Relaxed structures: amorphous SiO2/HfO2 with an oxide layer of 75% Ba and 25% Pr

Each slab has the added oxide between SiO2 below and HfO2 above. Learned potentials melted, quenched and relaxed it. DFT then relaxed only its middle, for up to 12 steps.

A slab (Ba6Hf24O105Pr2Si24), relaxed in r2SCAN:
161
Lattice="10.5 0 0 0 10.5 0 0 0 30" pbc="T T F"
O 6.974 1.133 5.369
O 4.211 0.313 5.55
O 1.548 0.157 5.593
O 9.504 0.503 5.559
O 8.792 3.213 5.559
Si 8.408 1.641 5.958
O 10.424 8.464 6.087
Si 5.689 0.572 6.22
O 9.564 5.928 6.207
Si 2.854 0.858 6.265
O 3.076 2.492 6.34
Si 0.152 10.073 6.253
Si 8.686 4.574 6.504
O 7.142 5.053 6.486
O 6.045 9.573 6.714
Si 9.586 7.378 6.984
O 4.683 4.481 7.103
O 8.088 7.968 7.083
O 5.433 1.809 7.256
Si 4.251 2.934 7.402
Si 5.97 5.375 7.549
O 8.391 1.663 7.592
O 5.741 6.997 7.628
Si 6.633 8.383 7.627
O 2.651 0.529 7.876
O 0.504 2.255 7.931
O 0.215 10.229 7.888
O 9.149 4.119 7.998
Si 9.465 2.589 8.394
Si 1.196 0.878 8.509
O 10.138 7.206 8.517
Ba 2.473 6.469 8.584
O 3.826 2.789 8.941
O 6.43 4.784 8.985
O 6.766 9.087 9.069
O 2.767 8.59 9.372
O 4.531 0.007 9.781
O 1.723 0.521 10.014
O 9.214 2.384 9.954
Si 9.702 6.448 9.971
O 8.213 5.923 10.138
Si 6.073 10.134 10.097
O 7.013 0.933 10.176
O 0.418 5.321 10.16
Si 3.042 9.919 10.186
Si 3.898 3.411 10.472
O 2.798 4.671 10.553
Si 6.632 5.247 10.64
Si 8.454 1.25 10.92
O 5.322 4.051 10.955
O 5.886 6.695 11.042
O 10.094 7.561 11.105
O 9.486 0.142 11.275
O 3.522 2.258 11.491
Si 1.4 4.83 11.453
O 6.091 9.366 11.501
O 2.989 9.649 11.799
Si 6.057 7.894 12.132
O 7.201 4.778 12.189
O 7.929 2.059 12.255
O 1.065 3.601 12.35
O 1.518 6.261 12.392
Ba 1.061 1.067 12.5
Si 0.001 6.905 12.527
O 9.666 5.506 12.645
O 7.41 7.825 13.006
O 4.739 7.989 13.117
Pr 5.097 2.468 13.153
Si 8.313 4.978 13.314
Si 3.685 9.347 13.278
O 4.445 0.183 13.736
O 9.974 7.781 13.779
Si 8.31 2.004 13.852
O 8.556 3.639 14.194
O 9.657 1.3 14.281
O 4.39 4.292 14.313
Si 8.374 7.612 14.3
O 2.612 8.729 14.288
O 6.905 1.725 14.562
O 8.066 6.006 14.578
Pr 3.451 6.426 14.801
O 8.209 8.521 15.556
Ba 0.363 3.856 15.698
Ba 6.139 10.111 15.94
Ba 10.399 9.985 16.044
Ba 6.229 3.979 16.154
O 1.609 6.231 16.276
O 5.027 6.632 16.407
O 1.346 1.729 16.54
O 5.003 1.729 16.779
O 8.315 0.757 17.048
O 10.108 5.613 18.147
O 6.91 5.511 18.224
Hf 1.506 6.72 18.165
O 10.167 3.022 18.324
O 3.28 5.692 18.331
O 3.242 8.184 18.274
O 10.228 8.155 18.312
Hf 1.505 1.899 18.438
O 3.198 3.126 18.419
Hf 5.019 6.79 18.356
O 6.82 8.094 18.362
Hf 4.765 1.779 18.641
O 6.783 2.7 18.596
Hf 8.642 1.625 18.688
Hf 8.506 6.763 18.679
O 0.1 0.473 18.892
O 2.936 0.612 19.104
O 5.334 10.433 19.253
O 8.318 0.063 19.937
Hf 6.775 4.236 19.946
Hf 10.251 4.333 19.922
Hf 3.232 4.433 19.942
Hf 3.372 9.34 19.861
Hf 10.165 9.361 19.924
O 5.087 5.433 19.991
O 1.425 5.562 19.955
Hf 6.764 9.286 19.962
O 8.509 5.475 20.201
O 1.434 3.004 20.384
O 4.964 2.954 20.433
O 5.001 8.144 20.402
O 8.54 8.065 20.375
O 1.518 8.542 20.362
O 8.57 2.962 20.452
O 3.247 4.128 22.069
O 6.758 4.126 22.072
O 10.255 4.128 22.072
O 3.251 9.376 22.064
O 6.759 9.376 22.066
O 10.254 9.376 22.065
O 3.249 1.599 22.264
O 6.755 1.598 22.261
O 10.252 1.6 22.266
O 3.253 6.848 22.264
O 6.751 6.846 22.26
O 10.25 6.847 22.264
Hf 5.002 2.713 22.548
Hf 1.501 7.962 22.546
Hf 5.003 7.963 22.549
Hf 8.502 7.964 22.547
Hf 1.501 2.715 22.555
Hf 8.503 2.717 22.553
Hf 3.25 0.124 23.651
Hf 6.754 0.127 23.651
Hf 10.251 0.124 23.652
Hf 3.25 5.376 23.655
Hf 6.752 5.379 23.655
Hf 10.251 5.377 23.657
O 1.503 4.08 24.031
O 4.998 4.081 24.019
O 8.507 4.082 24.03
O 1.504 9.327 24.021
O 5.003 9.331 24.019
O 8.505 9.331 24.022
O 1.5 1.27 24.081
O 5.002 1.272 24.073
O 8.501 1.274 24.08
O 1.5 6.524 24.078
O 5.003 6.524 24.081
O 8.498 6.525 24.078

A slab (Ba6Hf24O105Pr2Si24), relaxed in r2SCAN:
161
Lattice="10.5 0 0 0 10.5 0 0 0 30" pbc="T T F"
O 3.003 5.303 5.379
O 2.218 7.992 5.413
O 0.328 6.162 5.612
O 0.389 10.054 5.65
O 3.007 0.001 5.942
O 3.948 2.685 5.933
Si 1.937 6.441 5.918
O 8.006 0.011 6.071
O 9.13 8.247 6.139
Si 4.059 4.326 6.225
O 5.602 4.932 6.16
Si 1.809 9.397 6.175
O 8.254 5.712 6.377
Si 9.46 9.825 6.434
Si 9.542 6.713 6.49
Si 3.913 1.186 6.652
O 5.473 0.71 6.808
Si 6.841 5.403 7.157
Si 6.946 0.243 7.314
O 2.064 6.485 7.543
O 3.537 4.511 7.706
O 1.465 8.93 7.738
O 9.767 10.467 7.923
O 6.519 6.773 7.98
O 10.076 6.903 8.017
O 3.166 1.264 8.097
O 7.048 4.171 8.212
O 6.835 9.361 8.184
O 7.665 1.368 8.265
Si 1.074 7.456 8.378
Si 9.141 1.09 8.94
Si 6.793 7.977 9.039
O 10.055 2.446 9.175
Si 3.45 4.356 9.287
O 3.593 9.596 9.495
Si 3.475 0.741 9.65
O 2.184 3.429 9.729
O 4.922 3.912 9.819
Si 6.538 4.14 9.752
O 0.146 4.871 9.919
O 3.242 5.78 10.019
O 0.934 7.396 10.007
O 8.036 7.789 10.043
O 5.075 1.096 10.104
Si 0.575 3.308 10.076
O 5.521 7.957 10.054
O 9.231 0.341 10.338
O 7.098 5.484 10.441
O 7.137 2.997 10.736
Si 4.344 8.831 10.691
O 2.464 1.08 10.813
Si 0.333 6.138 10.89
Si 7.88 6.682 11.235
Si 5.706 0.633 11.544
Si 3.098 6.315 11.529
O 3.265 7.9 11.454
O 0.289 2.919 11.635
O 7.215 0.124 11.75
O 9.404 6.235 11.671
Si 8.813 10.291 11.808
O 4.807 9.821 11.9
O 1.561 5.918 11.999
O 9.295 8.867 12.216
Si 6.848 3.044 12.346
O 4.233 5.746 12.51
O 6.894 6.839 12.53
Ba 1.488 9.626 12.532
O 5.681 1.91 12.597
O 9.668 0.824 12.825
Si 9.857 2.422 12.938
O 8.322 2.979 13.002
O 6.263 4.361 13.028
Pr 2.496 2.954 13.239
Si 5.717 5.88 13.257
O 2.683 0.925 13.997
O 0.173 3.075 14.13
O 2.894 8.655 14.491
Ba 8.953 5.464 14.62
O 5.626 6.276 14.765
O 3.012 4.007 15.018
O 0.245 6.723 15.694
Hf 2.777 10.254 15.654
Ba 2.879 6.495 15.825
Ba 6.137 8.417 16.259
O 1.703 1.232 16.633
Ba 4.685 2.669 16.636
O 8.621 9.051 16.576
O 4.424 10.399 16.748
O 1.425 9.242 16.83
O 8.743 4.638 16.873
Ba 0.872 3.632 16.955
Hf 10.265 8.119 16.997
O 3.354 4.231 18.127
Hf 1.352 0.345 18.416
O 9.658 6.769 18.409
O 3.62 6.993 18.366
O 10.156 1.606 18.458
O 6.324 4.111 18.476
O 6.488 6.649 18.464
O 6.264 9.314 18.547
Pr 8.268 0.063 18.604
O 6.253 1.454 18.552
Hf 8.087 5.308 18.579
O 3.157 1.56 18.686
O 10.428 9.302 18.899
Hf 4.765 5.342 18.984
Hf 4.664 0.038 19.073
O 2.759 9.589 19.195
O 1.142 3.783 19.807
O 8.464 3.82 19.864
Hf 6.488 2.704 20.104
Hf 3.112 7.862 20.105
Hf 6.499 7.979 20.128
Hf 10.074 2.604 20.217
Hf 2.915 2.861 20.152
Hf 9.858 7.781 20.18
O 8.217 9.028 20.305
O 4.687 3.877 20.429
O 1.267 7.043 20.548
O 4.798 9.08 20.51
O 1.27 1.295 20.586
O 8.215 1.419 20.608
O 8.216 6.5 20.569
O 4.771 6.557 20.642
O 4.828 1.336 20.66
O 3.002 2.517 22.286
O 6.499 2.518 22.283
O 10 2.52 22.283
O 3.002 7.765 22.27
O 6.506 7.769 22.269
O 10.009 7.766 22.267
O 3.005 5.236 22.469
O 6.504 5.239 22.462
O 10.004 5.238 22.467
O 3.003 10.49 22.474
O 6.502 10.492 22.478
O 10.005 10.492 22.471
Hf 1.255 6.353 22.75
Hf 4.754 6.355 22.748
Hf 8.254 6.356 22.748
Hf 1.254 1.106 22.765
Hf 4.753 1.107 22.77
Hf 8.254 1.107 22.767
Hf 3.004 3.771 23.868
Hf 6.503 3.774 23.863
Hf 10.002 3.772 23.865
Hf 3.003 9.014 23.858
Hf 6.504 9.016 23.859
Hf 10.006 9.015 23.855
O 1.249 2.473 24.24
O 4.755 2.476 24.243
O 8.251 2.478 24.239
O 1.254 7.717 24.226
O 4.757 7.722 24.221
O 8.256 7.723 24.221
O 1.254 4.915 24.283
O 4.755 4.92 24.284
O 8.251 4.921 24.282
O 1.254 10.159 24.287
O 4.75 10.163 24.293
O 8.257 10.164 24.288

A slab (Ba6Hf24O105Pr2Si24), relaxed in r2SCAN:
161
Lattice="10.5 0 0 0 10.5 0 0 0 29" pbc="T T F"
O 2.867 2.865 5.047
O 5.545 3.432 5.014
O 0.218 3.483 5.009
O 0.972 0.906 5.145
O 7.656 1.917 5.083
O 0.403 8.743 5.202
O 8.999 10.304 5.202
O 10.279 6.094 5.32
O 8.203 4.44 5.418
Si 1.363 2.436 5.536
Si 7.058 3.302 5.63
O 2.228 7.192 5.732
Si 0.024 10.211 5.724
Si 9.795 4.607 5.769
Si 7.805 0.562 5.947
Si 4.264 2.882 5.893
Si 0.621 7.326 5.943
O 6.435 10.212 5.943
O 4.045 9.175 6.192
O 4.459 1.349 6.422
Si 3.308 7.849 6.741
Si 5.028 10.358 6.725
O 4.31 6.599 7.031
O 1.403 2.57 7.157
O 6.815 3.069 7.201
O 4.238 3.925 7.151
O 10.083 4.404 7.381
O 0.079 10.281 7.361
O 8.265 0.832 7.492
O 0.199 7.421 7.527
O 2.075 5.135 7.562
Si 3.682 5.298 7.784
Si 1.043 3.939 7.957
O 2.537 8.238 8.13
O 5.268 10.115 8.305
Si 9.358 0.05 8.414
Si 5.963 3.582 8.471
O 6.201 5.164 8.628
Si 1.161 7.724 8.817
O 8.716 9.156 8.849
O 5.241 7.593 9.318
O 3.668 5.237 9.388
O 1.361 3.815 9.539
O 9.801 1.058 9.608
O 5.415 2.673 9.578
Si 5.249 9.201 9.705
Si 6.197 6.347 9.819
O 1.356 6.445 9.805
O 7.716 6.953 9.782
O 0.685 8.884 9.821
Si 2.208 5.115 10.161
Si 8.038 8.489 10.155
O 6.704 9.345 10.467
O 4.083 9.532 10.723
Ba 2.856 1.307 10.856
O 5.796 5.799 11.235
Si 9.779 1.288 11.266
O 9.088 8.532 11.392
Si 0.157 8.979 11.369
O 0.295 2.491 11.724
O 2.6 4.917 11.658
O 0.234 0.033 11.767
O 8.356 1.33 11.923
Ba 6.684 3.523 12.396
O 1.088 8.189 12.363
Pr 4.172 7.226 12.462
O 3.499 2.607 12.812
Si 2.953 4.102 13.121
O 9.284 4.205 13.059
Si 0.021 3.232 13.216
O 1.406 4 13.671
O 4.093 5.026 13.745
O 2.533 7.071 14.021
O 5.54 7.858 13.978
Si 1.473 8.247 14.011
Ba 8.21 0.075 14.307
O 10.287 2.088 14.376
O 6.771 4.727 14.618
O 2.011 9.669 14.558
O 6.49 2.022 14.826
O 0.059 8.136 14.863
Ba 9.304 5.752 15.129
Ba 3.87 1.005 15.507
Si 6.651 3.439 15.627
Pr 5.333 6.319 15.637
Hf 0.34 1.913 16.342
O 8.128 3.5 16.376
O 9.524 0.192 16.537
O 2.067 3.128 16.478
O 5.261 3.774 16.475
O 7.433 6.831 16.549
Hf 0.872 9.168 16.566
O 2.216 7.716 16.7
O 1.636 0.547 16.753
Hf 3.468 3.79 17.733
O 10.004 8.286 17.868
O 9.748 5.42 17.988
O 4.183 5.812 18.004
O 4.72 8.862 18.007
O 9.955 2.188 18.104
O 4.109 1.966 18.18
O 7.548 9.138 18.224
Hf 8.228 7.125 18.292
Hf 8.536 3.724 18.378
Hf 3.137 7.739 18.432
Hf 8.474 0.404 18.508
O 7.235 2.136 18.536
O 7.116 5.072 18.733
O 1.831 9.375 18.709
O 1.958 4.11 19.089
Ba 1.722 1.413 19.58
Hf 5.863 9.058 19.635
Hf 5.516 1.788 19.674
Hf 0.463 5.295 19.667
Hf 5.488 5.653 19.696
O 1.612 6.975 19.652
Hf 0.309 8.595 19.72
O 6.805 7.267 19.765
O 6.92 0.259 19.963
O 4.725 3.734 20.041
O 9.772 10.442 19.957
O 4.363 0.19 20.204
O 9.551 3.863 20.18
O 9.541 7.052 20.165
O 4.328 7.315 20.193
O 0.347 1.936 21.814
O 5.596 1.935 21.812
O 0.349 5.437 21.816
O 5.599 5.437 21.815
O 0.348 8.935 21.814
O 5.599 8.935 21.815
O 3.07 1.934 22.009
O 8.32 1.933 22.008
O 3.069 5.432 22.01
O 8.321 5.433 22.01
O 3.071 8.931 22.01
O 8.32 8.933 22.01
Hf 4.183 0.183 22.297
Hf 9.434 0.183 22.297
Hf 4.184 3.682 22.298
Hf 9.435 3.682 22.298
Hf 4.185 7.182 22.299
Hf 9.434 7.184 22.298
Hf 1.598 1.931 23.398
Hf 6.847 1.931 23.398
Hf 1.598 5.431 23.4
Hf 6.849 5.431 23.399
Hf 1.598 8.93 23.399
Hf 6.848 8.931 23.398
O 0.302 0.185 23.771
O 2.744 0.181 23.82
O 5.551 0.186 23.771
O 7.993 0.181 23.821
O 0.302 3.685 23.772
O 2.744 3.681 23.823
O 5.553 3.685 23.77
O 7.994 3.681 23.822
O 0.301 7.187 23.774
O 2.743 7.179 23.823
O 5.551 7.185 23.773
O 7.993 7.181 23.822

A slab (Ba6Hf24O105Pr2Si24), relaxed in r2SCAN:
161
Lattice="10.5 0 0 0 10.5 0 0 0 30" pbc="T T F"
O 1.528 5.65 5.429
O 10.086 7.745 5.528
O 2.357 2.89 5.63
O 7.409 8.107 5.616
O 4.692 8.739 5.569
O 2.846 0.21 5.677
O 0.362 1.265 5.704
O 2.122 8.178 6.048
O 3.949 4.829 6.053
Si 0.961 7.053 6.11
O 8.904 10.155 6.097
Si 1.901 1.433 6.192
Si 2.369 4.428 6.183
Si 8.849 8.543 6.249
O 8.444 2.309 6.329
O 6.804 4.389 6.342
Si 3.306 9.261 6.276
Si 5.981 8.136 6.38
Si 9.491 1.085 6.549
Si 5.364 5.053 6.823
O 5.612 6.641 6.863
Si 8.04 3.655 7.153
O 9.398 4.539 7.404
O 1.598 4.3 7.639
O 0.579 6.617 7.627
O 6.166 9.104 7.687
O 1.927 1.31 7.825
O 8.875 8.168 7.823
O 3.611 9.394 7.875
O 9.86 1.13 8.136
Si 0.256 5.11 8.142
O 5.057 4.369 8.254
O 7.438 3.297 8.63
Si 4.966 9.235 8.766
Si 0.757 1.27 8.941
O 5.133 0.215 9.344
Si 6.092 3.775 9.416
Si 8.673 8.276 9.41
O 0.094 5.317 9.737
O 7.615 7.076 9.709
O 4.651 8.067 9.848
O 1.224 10.45 9.827
O 0.736 2.502 9.943
O 2.179 6.942 10.003
O 8.06 9.647 10.009
O 10.104 7.923 10.128
O 5.267 2.631 10.289
Si 0.635 6.713 10.438
O 6.5 4.887 10.583
Si 4.942 1.044 10.687
O 8.206 1.77 10.759
Si 3.388 7.671 10.82
Si 7.808 0.312 11.146
Si 7.223 6.305 11.064
O 3.375 0.953 11.23
Si 2.018 10.408 11.232
O 2.759 8.995 11.471
O 6.158 0.394 11.596
Ba 9.758 3.332 11.639
O 8.603 6.061 11.899
O 0.615 6.376 12.027
O 3.881 6.671 11.992
O 6.351 7.212 12.046
O 0.858 0.005 12.39
Ba 3.938 3.796 12.445
O 8.58 10.305 12.498
Si 9.767 6.683 12.95
Si 5.128 6.932 13.119
O 9.911 8.283 13.309
Si 10.014 9.967 13.264
O 4.526 2.053 13.829
O 5.34 5.51 13.865
O 4.85 8.161 14.071
O 9.695 5.665 14.161
Ba 6.072 0.11 14.277
O 10.046 0.265 14.63
O 7.606 2.209 15.225
Pr 7.603 4.581 15.488
O 7.656 7.01 16.053
Ba 3.949 2.652 16.171
Ba 0.416 6.276 16.371
Ba 4.662 6.698 16.401
Pr 9.111 1.423 16.543
O 9.403 4.045 16.803
O 6.273 9.21 16.806
O 9.038 9.296 16.845
O 5.807 4.365 16.855
O 2.479 4.686 16.858
Si 7.691 8.362 16.893
O 4.114 0.273 18.643
O 0.675 2.945 18.586
O 7.69 2.858 18.554
O 7.694 8.102 18.551
O 0.756 8.195 18.582
O 4.05 8.27 18.561
O 0.657 0.215 18.652
O 7.726 0.203 18.689
O 4.129 3.027 18.656
O 7.681 5.423 18.734
O 0.559 5.495 18.739
O 4.247 5.559 18.771
Hf 9.389 4.125 18.906
Hf 5.933 4.196 18.904
Hf 2.374 4.259 18.853
Hf 5.825 9.505 18.914
Hf 9.492 9.418 18.995
Hf 2.393 9.432 19.115
Hf 0.675 1.638 20.188
Hf 7.658 1.585 20.195
Hf 4.149 1.662 20.202
Hf 0.655 6.829 20.24
Hf 7.663 6.76 20.224
Hf 4.171 6.874 20.237
O 5.918 8.011 20.299
O 2.399 2.736 20.421
O 5.925 2.726 20.394
O 9.411 2.708 20.414
O 9.41 7.97 20.394
O 2.407 8.024 20.528
O 5.896 0.204 20.607
O 9.44 0.179 20.644
O 2.391 5.493 20.602
O 2.406 0.21 20.665
O 5.941 5.481 20.671
O 9.4 5.453 20.669
O 0.659 1.356 22.332
O 4.16 1.355 22.334
O 7.662 1.357 22.334
O 0.662 6.604 22.332
O 4.161 6.605 22.329
O 7.66 6.607 22.331
O 0.665 4.078 22.528
O 4.163 4.078 22.529
O 7.663 4.08 22.527
O 0.667 9.329 22.53
O 4.163 9.328 22.529
O 7.663 9.33 22.528
Hf 2.413 5.193 22.816
Hf 5.913 5.193 22.815
Hf 9.414 5.193 22.814
Hf 2.416 10.443 22.819
Hf 5.913 10.444 22.819
Hf 9.415 10.443 22.817
Hf 0.663 2.607 23.917
Hf 4.163 2.608 23.918
Hf 7.663 2.608 23.917
Hf 0.664 7.856 23.916
Hf 4.163 7.855 23.916
Hf 7.662 7.857 23.916
O 2.411 1.315 24.289
O 5.913 1.315 24.289
O 9.413 1.311 24.289
O 2.413 3.756 24.346
O 5.914 3.755 24.343
O 9.413 3.752 24.339
O 2.415 6.564 24.286
O 5.911 6.564 24.286
O 9.412 6.561 24.286
O 2.414 9.005 24.348
O 5.913 9.004 24.344
O 9.414 9.001 24.34

A slab (Ba6Hf24O105Pr2Si24), relaxed in r2SCAN:
161
Lattice="10.5 0 0 0 10.5 0 0 0 30" pbc="T T F"
O 2.196 9.582 5.374
O 3.457 1.497 5.513
O 4.907 9.695 5.533
O 2.229 6.995 5.659
O 3.56 4.339 5.756
O 10.252 8.343 5.89
Si 3.481 10.419 5.944
Si 1.383 8.343 6.093
O 7.583 8.795 6.144
Si 3.714 2.834 6.443
Si 2.72 5.62 6.423
Si 6.082 9.27 6.609
O 9.355 0.16 6.729
O 10.402 2.577 6.654
O 1.267 4.969 6.744
Si 9.071 9.065 6.8
O 5.261 2.635 6.964
O 6.335 0.138 7.425
Si 0.986 3.529 7.418
Si 9.438 1.567 7.51
O 2.467 2.821 7.54
O 5.471 8.047 7.473
O 3.37 10.364 7.585
O 7.912 2.169 7.663
O 3.667 6.087 7.669
O 1.453 8.596 7.699
Si 6.341 1.71 7.78
O 9.073 8.654 8.389
Si 4.519 7.212 8.482
Si 2.511 9.425 8.603
O 0.241 3.894 8.791
O 10.253 1.353 8.904
O 9.43 6.233 9.13
O 3.45 8.221 9.193
O 6.005 2.203 9.314
O 5.456 6.516 9.623
Si 9.179 7.687 9.673
O 1.572 10.119 9.676
Si 10.145 4.939 9.896
Si 0.751 0.95 10.063
O 1.94 2.048 10.293
O 5.686 8.956 10.402
O 7.813 7.636 10.578
Si 6.211 7.459 10.713
O 0.878 5.694 10.801
O 10.32 8.097 10.778
Si 5.899 2.299 10.921
O 9.204 4.162 10.856
O 3.745 0.153 10.995
O 4.291 2.646 11.275
O 6.257 0.773 11.353
Si 3.074 1.588 11.352
Si 5.194 10.083 11.426
O 0.055 0.734 11.512
Si 0.695 7.039 11.729
O 6.683 3.281 11.92
O 5.788 7.03 12.216
O 2.138 7.48 12.337
O 2.273 1.444 12.775
Ba 3.542 5.013 12.798
O 5.155 9.48 12.906
Si 0.872 0.539 12.983
O 10.207 6.798 13.029
Ba 9.858 3.585 13.121
Ba 8.721 9.159 13.079
O 1.058 9.451 13.145
Si 5.353 7.981 13.547
Si 6.515 3.033 13.613
O 6.819 1.458 13.868
Si 2.338 8.39 13.884
O 5.033 3.46 14.026
O 1.335 5.023 14.046
O 3.916 7.427 14.026
O 10.36 1.104 14.066
O 7.692 3.817 14.413
Si 0.401 6.245 14.517
O 6.631 8.081 14.483
O 2.914 9.629 14.745
O 1.372 7.517 14.954
Ba 4.489 1.125 15.437
O 9.704 5.894 15.499
O 8.947 9.4 15.587
Pr 8.147 1.222 15.738
Hf 7.361 8.588 16.431
Ba 0.942 10.179 16.451
O 6.427 10.231 16.568
Pr 7.944 4.681 16.654
O 9.699 2.456 16.875
O 6.726 6.729 16.886
O 6.653 2.504 16.974
O 2.689 1.356 17.119
Ba 2.911 6.684 17.675
O 5.049 5.38 18.473
O 8.105 8.576 18.498
O 0.701 5.868 18.587
O 4.812 8.25 18.631
O 0.952 8.547 18.588
Hf 9.937 2.325 18.829
O 1.23 3.357 18.756
O 8.153 3.507 18.791
O 8.268 6.032 18.797
Hf 2.704 1.947 18.945
Hf 6.568 2.078 18.938
O 4.607 2.725 18.947
Hf 6.285 6.866 18.924
O 8.44 0.912 19.18
Hf 9.907 7.186 19.18
O 0.745 0.812 19.265
O 6.105 0.263 19.831
O 3.129 0.207 19.878
O 2.975 5.615 20.133
Hf 4.612 4.416 20.231
Hf 4.61 9.394 20.234
Hf 1.327 9.621 20.222
Hf 7.931 9.734 20.167
Hf 1.214 4.717 20.284
Hf 8.186 4.713 20.418
O 6.369 5.673 20.595
O 6.499 3.141 20.729
O 9.884 3.288 20.718
O 6.456 8.357 20.708
O 9.84 8.754 20.655
O 2.842 3.167 20.798
O 9.928 5.94 20.769
O 2.868 8.393 20.786
O 1.148 4.368 22.411
O 4.647 4.367 22.413
O 8.149 4.369 22.412
O 1.147 9.616 22.393
O 4.644 9.615 22.393
O 8.146 9.616 22.395
O 1.149 1.845 22.602
O 4.652 1.842 22.602
O 8.151 1.844 22.603
O 1.148 7.09 22.594
O 4.649 7.09 22.596
O 8.148 7.089 22.595
Hf 2.901 2.959 22.898
Hf 6.4 2.959 22.898
Hf 9.899 2.96 22.898
Hf 2.898 8.207 22.878
Hf 6.399 8.207 22.878
Hf 9.899 8.206 22.878
Hf 1.149 0.37 23.981
Hf 4.65 0.368 23.981
Hf 8.15 0.37 23.982
Hf 1.148 5.626 23.991
Hf 4.648 5.627 23.992
Hf 8.148 5.626 23.992
O 2.9 9.581 24.346
O 6.397 9.581 24.345
O 9.901 9.579 24.346
O 2.9 1.52 24.417
O 6.402 1.519 24.42
O 9.9 1.519 24.42
O 2.897 4.334 24.366
O 6.398 4.335 24.366
O 9.897 4.334 24.367
O 2.897 6.776 24.411
O 6.398 6.777 24.413
O 9.898 6.776 24.413

A slab (Ba6Hf24O105Pr2Si24), relaxed in r2SCAN:
161
Lattice="10.5 0 0 0 10.5 0 0 0 30" pbc="T T F"
O 2.8 1.732 5.288
O 3.78 4.45 5.382
O 2.109 9.531 5.521
O 5.702 6.305 5.636
O 2.849 6.98 5.713
Si 4.111 5.93 6.032
Si 3.501 2.99 6.071
O 8.087 7.658 6.107
Si 2.239 0.499 6.219
O 0.204 7.961 6.419
Si 1.842 8.138 6.362
O 8.111 5.045 6.509
Si 7.133 6.383 6.509
O 0.777 1.049 6.646
O 4.866 2.257 6.561
O 9.102 10.183 6.624
O 8.94 2.442 6.934
Si 9.228 8.556 6.876
Si 9.775 1.052 7.233
O 2.535 3.349 7.335
O 3.264 0.193 7.5
Si 8.142 3.76 7.534
O 4.159 5.885 7.656
O 6.579 3.515 7.812
O 2.259 8.384 7.931
Si 5.511 2.351 8.035
O 6.653 6.576 8.051
O 4.837 8.443 8.065
Si 3.508 9.333 8.394
Si 5.133 6.892 8.499
O 8.918 8.432 8.467
O 6.283 1.079 8.681
O 9.939 0.973 8.853
Si 2.794 3.078 8.904
O 8.663 4.085 9.045
O 4.367 2.756 9.104
O 1.867 1.844 9.337
Ba 0.097 6.319 9.295
O 2.353 4.359 9.765
O 3.594 9.854 9.874
Si 0.469 1.475 10.046
O 4.992 6.412 10.007
Si 8.528 8.803 10.068
O 7.915 10.27 10.148
Si 6.889 0.984 10.193
O 2.049 6.813 10.464
Si 8.789 3.473 10.572
O 7.684 2.283 10.726
O 10.238 2.767 10.651
O 9.996 8.584 10.703
O 7.492 7.848 10.847
Si 2.332 5.394 11.093
O 5.599 0.717 11.159
O 5.891 4.069 11.232
Si 4.416 10.051 11.249
O 0.83 0.499 11.253
Si 5.2 5.471 11.349
O 8.952 4.762 11.521
O 5.138 8.701 11.615
O 1.043 4.889 11.935
O 3.682 5.199 11.954
O 3.313 0.123 12.238
Si 6.458 7.91 12.185
O 5.979 6.395 12.421
Si 10.273 8.477 12.367
Si 1.713 10.497 12.543
O 10.049 6.899 12.628
Si 10.115 5.265 12.667
O 1.322 8.922 12.669
Pr 5.574 2.622 13.12
O 9.329 9.493 13.102
O 6.919 8.561 13.527
O 1.508 0.918 13.836
O 7.374 1.447 13.97
O 9.929 4.616 14.055
Hf 7.877 10.108 14.543
O 4.072 1.462 14.583
O 5.685 3.488 15.137
Si 2.601 1.077 15.164
Ba 9.821 2.493 15.292
O 6.344 10.254 15.819
O 9.258 10.391 15.871
O 1.942 2.302 16.018
O 2.542 10.189 15.987
Hf 6.104 1.755 16.123
Ba 3.582 4.558 16.313
Ba 0.305 8.448 16.623
Ba 4.609 8.624 16.749
O 7.797 2.176 16.949
O 5.199 6.216 17.399
O 2.182 6.656 17.424
O 8.98 7.104 17.633
O 4.909 1.536 17.68
Ba 2.136 1.098 18.413
Pr 8.625 0.921 18.685
O 0.055 10.089 18.896
O 3.56 4.598 19.044
O 3.837 9.72 19.035
O 7.233 4.746 19.106
O 6.945 9.862 19.056
Hf 5.412 5.814 19.241
O 0.153 5.351 19.309
Hf 2.094 6.178 19.277
Hf 8.712 6.278 19.264
Hf 5.325 0.664 19.459
O 6.772 7.161 19.921
O 6.797 1.859 20.055
O 9.207 2.738 20.074
O 3.946 7.026 20.064
O 1.617 2.758 20.227
O 1.571 7.898 20.167
O 4.037 1.774 20.417
O 9.149 7.827 20.508
Hf 7.348 3.601 20.741
Hf 0.118 9.244 20.684
Hf 3.432 3.559 20.804
Hf 0.138 3.922 20.768
Hf 3.423 8.845 20.753
Hf 7.304 8.88 20.763
O 5.395 4.534 21.11
O 5.37 9.81 21.219
O 8.84 10.253 21.228
O 8.835 4.984 21.308
O 1.946 5.052 21.291
O 1.898 10.161 21.278
O 0.127 3.698 22.907
O 3.628 3.697 22.904
O 7.128 3.696 22.906
O 0.127 8.948 22.904
O 3.628 8.946 22.905
O 7.127 8.947 22.905
O 0.128 0.975 23.101
O 3.628 0.973 23.1
O 7.128 0.974 23.102
O 0.129 6.226 23.098
O 3.628 6.224 23.102
O 7.129 6.223 23.102
Hf 1.877 5.112 23.39
Hf 5.378 5.112 23.39
Hf 8.879 5.111 23.389
Hf 1.877 10.362 23.387
Hf 5.378 10.361 23.389
Hf 8.877 10.362 23.389
Hf 0.128 2.447 24.49
Hf 3.628 2.447 24.488
Hf 7.128 2.449 24.49
Hf 0.128 7.696 24.487
Hf 3.628 7.697 24.489
Hf 7.129 7.696 24.489
O 1.877 1.301 24.912
O 5.378 1.301 24.913
O 8.878 1.303 24.914
O 1.881 3.742 24.862
O 5.374 3.742 24.862
O 8.875 3.743 24.864
O 1.877 6.551 24.914
O 5.379 6.551 24.914
O 8.88 6.551 24.914
O 1.876 8.992 24.86
O 5.377 8.991 24.862
O 8.877 8.992 24.862
